Relaxed structures: Fd-3m La2Zr2O7(110) on F-43m BN(110)

1 cell of La2Zr2O7(110) on 9 of BN(110), with [1-10] along [1-1-4]; the film is strained by +0.4% and +0.4% in the plane and −0.2% along its normal. The learned potential PET-MAD placed the film on the substrate, for up to three pairs of terminations. DFT then relaxed up to 6 Å on each side of the interface, with the rest of the substrate held and the rest of the film rigid, and the same atoms of each slab alone.

The strained slab of Fd-3m La2Zr2O7(110) alone (20 La, 70 O and 20 Zr atoms), relaxed in r2SCAN+rVV10:
110
Lattice="2.5531 7.2211 0 -10.2122 3.6106 0 0 0 33.6" pbc="T T F"
O -9.846 3.511 7.131
O -8.447 7.506 7.136
La -0.272 2.402 7.356
Zr 1.314 5.885 7.443
O -0.654 4.978 7.669
O 0.349 7.807 7.67
O -1.996 2.988 9.029
La -8.421 3.252 9.13
La -7.157 6.821 9.136
O -6.353 4.527 9.189
O -9.253 5.554 9.166
O -2.134 7.098 9.239
O -5.376 8.244 9.234
Zr -3.211 1.29 9.286
Zr -1.877 5.075 9.289
O 1.963 5.651 9.268
O -4.505 2.223 10.637
O -3.465 5.155 10.643
O -0.633 4.863 10.81
O 0.44 7.895 10.808
La -3.971 7.75 10.948
Zr -5.317 4.16 10.958
La -0.041 2.296 11.176
Zr 1.215 5.915 11.182
O -7.048 3.09 11.447
O -5.988 6.081 11.446
O -8.344 7.599 11.434
O -7.278 10.614 11.435
La -3.33 1.429 12.995
O -1.417 2.786 12.995
Zr -8.438 3.234 12.995
O -4.419 3.833 12.995
La -2.054 5.039 12.995
O -8.621 5.333 12.994
O 0.311 6.241 12.994
Zr -7.16 6.845 12.995
O -2.69 7.293 12.995
O -5.696 8.356 12.998
O -7.047 3.094 14.57
O -5.998 6.081 14.574
O -8.324 7.609 14.572
O -7.274 10.597 14.573
La -0.139 2.332 14.897
Zr -5.246 4.138 14.898
Zr 1.138 5.942 14.898
La -3.968 7.749 14.898
O -4.491 2.198 15.226
O -0.665 4.898 15.224
O -3.444 5.183 15.225
O 0.383 7.885 15.223
Zr -3.33 1.429 16.801
O -1.867 2.941 16.805
La -8.437 3.234 16.801
O -6.071 4.436 16.8
Zr -2.055 5.039 16.801
O -9.073 5.487 16.801
O 1.964 5.638 16.802
La -7.16 6.844 16.801
O -2.239 7.138 16.8
O -5.247 8.202 16.801
O -4.494 2.193 18.378
O -0.664 4.899 18.376
O -3.444 5.181 18.379
O 0.385 7.886 18.38
La -0.138 2.333 18.704
Zr -5.245 4.137 18.704
Zr 1.137 5.944 18.704
La -3.968 7.747 18.703
O -7.047 3.093 19.03
O -5.999 6.08 19.03
O -8.321 7.614 19.032
O -7.274 10.599 19.031
La -3.33 1.429 20.607
O -1.417 2.786 20.608
Zr -8.438 3.234 20.607
O -4.419 3.833 20.608
La -2.054 5.039 20.607
O -8.621 5.333 20.606
O 0.311 6.241 20.607
Zr -7.16 6.845 20.608
O -2.69 7.293 20.607
O -5.696 8.356 20.611
O -7.042 3.099 22.138
O -5.992 6.072 22.142
O -8.351 7.594 22.164
O -7.279 10.624 22.163
La -0.025 2.289 22.412
Zr 1.217 5.916 22.416
Zr -5.323 4.162 22.644
La -3.962 7.751 22.663
O -0.636 4.874 22.782
O 0.434 7.89 22.787
O -4.505 2.226 22.971
O -3.466 5.157 22.961
Zr -3.205 1.285 24.313
Zr -1.87 5.072 24.307
O 1.962 5.651 24.326
O -5.394 8.251 24.336
O -6.372 4.535 24.407
O -9.293 5.567 24.442
O -2.125 7.096 24.363
La -8.431 3.254 24.478
La -7.167 6.826 24.468
O -2.004 2.993 24.573
O -0.642 4.978 25.926
O 0.359 7.807 25.93
La -0.295 2.407 26.245
Zr 1.313 5.883 26.155
O -9.83 3.497 26.476
O -8.423 7.51 26.472
